Relaxed surfaces of WCo3 (P63/mmc)

Miller indices refer to the conventional cell with roughly a = 5.1 Å, c = 4.1 Å. A slab's termination, or an adsorbate's site, needn't be the most stable one. Unless it was free, the lattice is the bulk crystal's, which may come from another functional.

A (0001) slab (36 Co and 12 W atoms), relaxed in r2SCAN:
48
Lattice="5.1026 0 0 0 8.7277 0 0 0 25.0679" pbc="T T F"
Co 1.286 0.73 7.377
Co 3.817 0.73 7.377
Co 2.551 2.932 7.387
Co 1.265 5.094 7.377
Co 3.837 5.094 7.377
Co 0 7.296 7.387
W 0 2.889 7.507
W 2.551 7.253 7.507
Co 0 1.408 9.439
W 2.551 1.468 9.421
Co 1.298 3.659 9.44
Co 3.805 3.659 9.44
W 0 5.832 9.421
Co 2.551 5.772 9.439
Co 1.253 8.023 9.44
Co 3.849 8.023 9.44
Co 1.256 0.709 11.499
Co 3.847 0.709 11.499
W 0 2.897 11.522
Co 2.551 2.954 11.501
Co 1.296 5.073 11.499
Co 3.807 5.073 11.499
Co 0 7.317 11.501
W 2.551 7.261 11.522
W 2.551 1.467 13.546
W 0 5.83 13.546
Co 0 1.41 13.567
Co 1.296 3.655 13.569
Co 3.807 3.655 13.569
Co 2.551 5.774 13.567
Co 1.256 8.019 13.569
Co 3.847 8.019 13.569
Co 1.253 0.705 15.628
Co 3.849 0.705 15.628
W 0 2.896 15.647
Co 2.551 2.955 15.629
Co 1.298 5.069 15.628
Co 3.805 5.069 15.628
Co 0 7.319 15.629
W 2.551 7.259 15.647
W 2.551 1.475 17.561
W 0 5.838 17.561
Co 0 1.432 17.681
Co 1.265 3.634 17.691
Co 3.837 3.634 17.691
Co 2.551 5.796 17.681
Co 1.286 7.998 17.691
Co 3.817 7.998 17.691

A (10-10) slab (24 Co and 8 W atoms, net moment 1.8 μB), relaxed in r2SCAN:
32
Lattice="4.1312 0 0 0 5.1026 0 0 0 30.7768" pbc="T T F"
Co 1.033 1.26 7.383
Co 1.033 3.843 7.383
Co 3.098 0 8.036
W 3.098 2.551 8.17
W 1.033 0 9.513
Co 1.033 2.551 9.647
Co 3.098 1.298 10.305
Co 3.098 3.805 10.305
Co 1.033 1.293 11.733
Co 1.033 3.81 11.733
Co 3.098 2.551 12.424
W 3.098 0 12.494
W 1.033 2.551 13.918
Co 1.033 0 13.982
Co 3.098 1.255 14.679
Co 3.098 3.847 14.679
Co 1.033 1.255 16.098
Co 1.033 3.847 16.098
Co 3.098 0 16.795
W 3.098 2.551 16.859
W 1.033 0 18.283
Co 1.033 2.551 18.353
Co 3.098 1.293 19.043
Co 3.098 3.81 19.043
Co 1.033 1.298 20.471
Co 1.033 3.805 20.471
Co 3.098 2.551 21.13
W 3.098 0 21.264
W 1.033 2.551 22.606
Co 1.033 0 22.741
Co 3.098 1.26 23.393
Co 3.098 3.843 23.393

A (20-21) slab (72 Co and 24 W atoms), relaxed in r2SCAN:
96
Lattice="9.7109 0 0 -2.6811 9.7478 0 0 0 24.8299" pbc="T T F"
Co 6.622 0.583 7.427
Co 1.194 2.823 7.377
Co 6.065 2.873 7.371
Co 5.282 5.457 7.427
Co -0.146 7.697 7.377
Co 4.724 7.747 7.371
W 1.708 0.306 7.535
W 0.367 5.179 7.535
Co 9.021 1.104 7.65
Co 8.399 3.439 7.665
Co 7.68 5.978 7.65
Co 7.058 8.313 7.665
Co 4.233 1.151 7.786
W 3.557 3.596 7.795
Co 2.893 6.025 7.786
W 2.217 8.47 7.795
Co 2.489 1.882 9.336
Co 7.281 1.898 9.321
W 6.622 4.344 9.292
Co 1.148 6.756 9.336
Co 5.94 6.772 9.321
W 5.282 9.218 9.292
Co 1.818 4.393 9.359
Co 0.477 9.267 9.359
W 0.021 2.547 9.601
W -1.32 7.421 9.601
Co 0.734 0.118 9.68
Co 5.538 0.141 9.672
Co 4.882 2.542 9.65
Co -0.607 4.991 9.68
Co 4.198 5.015 9.672
Co 3.542 7.415 9.65
Co 3.814 0.942 11.259
Co 8.683 0.912 11.271
W 3.13 3.366 11.311
Co 7.998 3.41 11.279
Co 2.474 5.816 11.259
Co 7.342 5.786 11.271
W 1.789 8.24 11.311
Co 6.657 8.284 11.279
Co 1.377 1.546 11.572
W 6.252 1.598 11.648
Co 0.701 4.042 11.58
Co 5.584 4.03 11.64
Co 0.036 6.42 11.572
W 4.912 6.472 11.648
Co -0.64 8.916 11.58
Co 4.243 8.904 11.64
W -0.383 2.389 13.182
Co -1.055 4.832 13.19
Co 3.828 4.819 13.25
W -1.724 7.263 13.182
Co -2.396 9.705 13.19
Co 2.487 9.693 13.25
Co 4.492 2.441 13.258
Co 3.152 7.315 13.258
W 2.74 0.622 13.518
W 1.399 5.495 13.518
Co 7.582 0.577 13.551
Co 2.055 3.045 13.571
Co 6.897 3.075 13.559
Co 6.242 5.451 13.551
Co 0.714 7.919 13.571
Co 5.557 7.949 13.559
Co 5.135 3.87 15.15
Co 3.795 8.744 15.15
Co 0.987 1.446 15.179
W 5.848 1.44 15.229
Co 0.331 3.847 15.158
Co -0.354 6.32 15.179
W 4.508 6.314 15.229
Co -1.01 8.721 15.158
Co 3.38 2.105 15.494
Co 8.299 2.089 15.509
Co 2.711 4.468 15.471
W 7.617 4.517 15.538
Co 2.04 6.979 15.494
Co 6.958 6.963 15.509
Co 1.37 9.342 15.471
W 6.277 9.391 15.538
W 2.312 0.391 17.035
Co 1.636 2.836 17.044
W 0.971 5.265 17.035
Co 0.295 7.71 17.044
Co 7.181 0.548 17.165
Co 6.559 2.883 17.18
Co 5.841 5.422 17.165
Co 5.219 7.757 17.18
W 4.161 3.682 17.295
W 2.821 8.556 17.295
Co -0.753 3.404 17.403
Co -2.094 8.278 17.403
Co -0.196 1.114 17.459
Co 4.675 1.164 17.453
Co -1.537 5.988 17.459
Co 3.334 6.038 17.453

A (10-11) slab (48 Co and 16 W atoms), relaxed in r2SCAN:
64
Lattice="6.5653 0 0 2.5995 9.2995 0 0 0 26.2785" pbc="T T F"
Co 1.284 1.921 7.447
Co 6.868 4.166 7.437
Co 5.867 6.57 7.447
Co 4.885 8.816 7.437
W 4.571 4.629 8.447
W 9.154 9.278 8.447
Co 5.638 2.32 8.453
Co 3.655 6.97 8.453
W 3.293 1.315 8.83
Co 2.295 3.659 8.82
W 7.876 5.965 8.83
Co 6.877 8.309 8.82
Co 1.005 1.765 9.888
Co 6.586 4.049 9.883
Co 5.587 6.415 9.888
Co 4.603 8.699 9.883
Co 5.291 0.834 10.402
Co 4.314 3.094 10.389
Co 3.308 5.484 10.402
Co 2.331 7.743 10.389
Co 3.022 1.209 11.36
W 2.019 3.531 11.396
Co 7.604 5.859 11.36
W 6.602 8.181 11.396
W 0.699 0.227 11.896
Co 6.268 2.553 11.87
W 5.281 4.877 11.896
Co 4.285 7.203 11.87
Co 4.962 0.665 12.89
Co 3.993 2.919 12.88
Co 2.979 5.315 12.89
Co 8.575 7.569 12.88
Co 1.737 1.983 13.389
Co 7.288 4.379 13.398
Co 6.319 6.633 13.389
Co 5.305 9.029 13.398
Co 0.43 0.095 14.408
W 5.999 2.421 14.382
Co 5.013 4.745 14.408
W 4.016 7.071 14.382
Co 3.677 1.439 14.919
W 2.696 3.767 14.882
Co 8.259 6.089 14.919
W 7.279 8.417 14.882
Co 1.407 1.814 15.877
Co 6.967 4.204 15.89
Co 5.99 6.464 15.877
Co 4.984 8.854 15.89
Co 5.693 0.883 16.39
Co 4.694 3.249 16.396
Co 3.71 5.532 16.39
Co 2.712 7.898 16.396
W 3.405 1.333 17.449
W 7.987 5.983 17.449
Co 2.421 3.639 17.458
Co 7.003 8.289 17.458
Co 1.061 0.328 17.825
W 6.71 2.669 17.832
Co 5.643 4.978 17.825
W 4.727 7.319 17.832
Co 5.414 0.728 18.832
Co 4.413 3.132 18.841
Co 3.431 5.377 18.832
Co 2.43 7.782 18.841
